Relaxed surfaces of TlLaMo2O8 (I-4)

Miller indices refer to the conventional cell with roughly a = 5.5 Å, c = 12.1 Å. A slab's termination, or an adsorbate's site, needn't be the most stable one. Unless it was free, the lattice is the bulk crystal's, which may come from another functional.

A (112) slab (4 La, 8 Mo, 32 O and 4 Tl atoms), relaxed in r2SCAN with the first 20 atoms held:
48
Lattice="7.2016 0 0 0 7.8042 0 0 0 28.9378" pbc="T T F"
O 6.697 3.427 12.266
O 3.959 2.538 12.688
Tl 5.087 0 12.851
La 1.486 1.951 12.851
Mo 5.087 3.902 12.851
Mo 1.486 5.853 12.851
O 2.399 7.351 13.112
O 2.101 4.356 13.574
O 7.113 6.128 13.617
O 6.621 1.676 14.379
O 5.219 4.377 14.559
O 2.359 1.364 15.17
O 4.583 7.329 15.546
O 1.844 6.44 15.968
Mo 2.973 0 16.13
Mo 6.574 1.951 16.13
Tl 2.973 3.902 16.13
La 6.574 5.853 16.13
O 0.285 3.448 16.392
O 7.189 0.454 16.854
O 2.591 2.118 7.889
O 6.776 1.202 8.694
O 1.597 7.018 8.853
Tl 7.104 3.765 9.083
Mo 3.274 2.246 9.44
O 4.324 3.725 9.416
O 5.993 6.399 9.492
Mo 0.092 7.636 9.596
La 3.623 6.087 9.796
O 3.993 0.677 9.954
O 1.929 2.621 10.554
O 1.498 5.554 11.109
O 0.334 0.375 11.289
O 4.438 5.275 11.916
O 4.948 2.204 16.813
O 4.654 5.604 17.634
O 3.052 0.465 17.84
O 0.195 5.337 18.427
O 2.324 3.12 18.998
O 6.728 2.53 19.079
La 4.434 2.026 19.191
Mo 0.716 3.872 19.362
Mo 4.319 5.879 19.369
O 2.608 5.914 19.618
Tl 0.717 7.646 19.641
O 5.006 7.479 19.898
O 4.867 4.405 20.168
O 0.666 4.228 21.014

A (100) slab (4 La, 8 Mo, 32 O and 4 Tl atoms), relaxed in r2SCAN:
48
Lattice="5.5184 0 0 0 12.1056 0 0 0 26.5177" pbc="T T F"
O 4.965 0.882 7.878
O 3.422 3.972 8.128
O 2.049 1.444 8.359
O 1.425 10.882 8.509
Tl 5.247 5.664 8.72
Mo 0.217 0.014 9.103
Mo 2.522 2.903 9.163
La 2.795 9.405 9.564
O 1.025 3.778 9.722
O 4.427 10.98 9.691
O 2.165 7.167 10.397
O 0.523 1.025 10.574
O 3.482 2.511 10.637
O 4.804 8.208 10.6
O 4.186 5.224 11.109
O 1.319 10.086 11.26
Mo 2.825 6.173 11.733
La 5.511 3.088 11.824
Tl 2.888 0.181 11.857
Mo 0.002 9.099 11.951
O 1.588 5.063 12.332
O 4.222 9.999 12.745
O 3.417 7.223 13.034
O 0.833 8.131 13.164
O 1.926 2.078 13.354
O 4.86 1.17 13.484
O 4.055 3.946 13.773
O 1.172 11.115 14.185
Mo 2.757 3.046 14.567
Tl 5.39 6.234 14.66
La 2.766 9.141 14.694
Mo 5.452 0.12 14.785
O 1.44 4.034 15.257
O 4.091 11.277 15.408
O 3.474 2.155 15.918
O 2.237 7.077 15.944
O 4.795 8.563 15.881
O 0.594 1.114 16.121
O 3.851 4.927 16.827
O 1.734 9.831 16.796
La 5.483 3.352 16.954
Mo 2.542 6.067 17.415
Mo 0.237 8.956 17.354
Tl 3.031 11.717 17.798
O 1.334 4.829 18.009
O 0.711 7.497 18.158
O 4.856 10.025 18.39
O 3.313 6.935 18.64

A (101) slab (3 La, 6 Mo, 24 O and 3 Tl atoms), relaxed in r2SCAN with the first 21 atoms held:
36
Lattice="5.5184 0 0 -2.7592 6.652 0 0 0 32.5788" pbc="T T F"
O -1.459 3.681 12.101
O 2.13 5.845 12.35
O 1.895 0.158 12.841
Mo 2.759 4.363 13.103
O 1.459 3.159 13.245
O 4.012 1.65 13.949
Mo 2.759 0.465 14.359
O 3.388 4.767 14.716
O 0.864 5.77 15.122
O 1.506 0.933 15.522
Tl 0 3.219 15.614
La 2.759 5.972 16.869
O 4.059 1.392 17.123
O 2.13 3.557 17.372
O -0.864 4.521 17.863
Mo 2.759 2.074 18.125
O 1.459 0.87 18.267
O 1.253 6.013 18.97
Mo 0 4.828 19.38
O 3.388 2.478 19.737
O 0.864 3.481 20.143
O 2.21 0.749 8.038
O 3.368 3.382 8.374
Tl -0.066 4.832 8.832
Mo 2.717 1.961 9.168
O 3.956 1.193 10.201
O 1.296 2.441 10.179
La -0.039 1.591 11.926
O -1.293 5.331 20.502
Tl -0.011 0.906 20.721
La 2.761 3.713 21.765
O 1.211 5.436 22.143
O 2.431 1.327 22.474
Mo -0.063 6.291 23.12
O -1.492 5.213 23.191
O 0.535 6.446 24.688

A (123) slab (5 La, 10 Mo, 40 O and 5 Tl atoms), relaxed in r2SCAN with the first 27 atoms held:
60
Lattice="7.2016 0 0 -2.1143 12.157 0 0 0 28.0341" pbc="T T F"
O 3.587 8.23 11.793
O 5.959 1.138 12.031
La -0.628 3.648 12.079
O 4.101 3.127 12.394
O -1.167 11.576 12.468
Mo 2.973 1.77 12.605
O -0.675 8.143 12.638
O 1.363 2.384 13.04
Mo 4.459 12.048 13.131
O 0.726 5.494 13.194
O 3.547 10.535 13.284
Tl 0.859 10.169 13.658
O 3.587 0.715 13.898
O 3.845 5.78 14.136
La 4.459 8.29 14.184
O 1.987 7.769 14.499
O 6.035 4.061 14.573
O 6.526 0.628 14.743
Mo 0.859 6.412 14.71
O -0.752 7.027 15.145
Mo 4.459 4.533 15.237
O -1.388 10.136 15.299
O 3.547 3.021 15.389
Tl 0.859 2.654 15.763
O 1.473 5.358 16.003
O 1.73 10.422 16.241
La 4.459 0.776 16.289
O 0.706 2.925 7.269
O 1.393 0.515 8.644
Mo 1.352 2.332 8.722
O 2.983 2.96 8.93
O 3.151 8.379 9.002
Tl 4.877 1.151 9.338
Tl 3.333 5.782 9.829
O -1.044 8.494 9.868
O 0.267 2.891 10.082
La -0.635 10.953 10.18
O 4.218 10.698 10.293
Mo 3.102 9.289 10.456
O 1.21 7.036 10.733
O 1.471 10.029 10.654
O 5.874 5.737 11.017
O 2.891 0.852 11.096
Mo -0.461 7.325 11.061
O 2.048 0.344 16.612
O 3.908 8.511 16.615
O 4.429 5.292 16.845
Mo -1.256 11.145 16.775
O 4.355 11.793 17.208
Mo 2.419 9.182 17.347
O 5.248 2.57 17.693
O 1.46 7.673 17.799
O -0.721 10.094 18.048
La 2.21 5.49 18.191
Tl -1.278 7.607 18.196
O -0.069 4.722 18.621
O 2.841 9.901 18.819
Mo 5.607 3.775 18.984
O 4.115 4.729 19.399
O 5.965 2.881 20.368
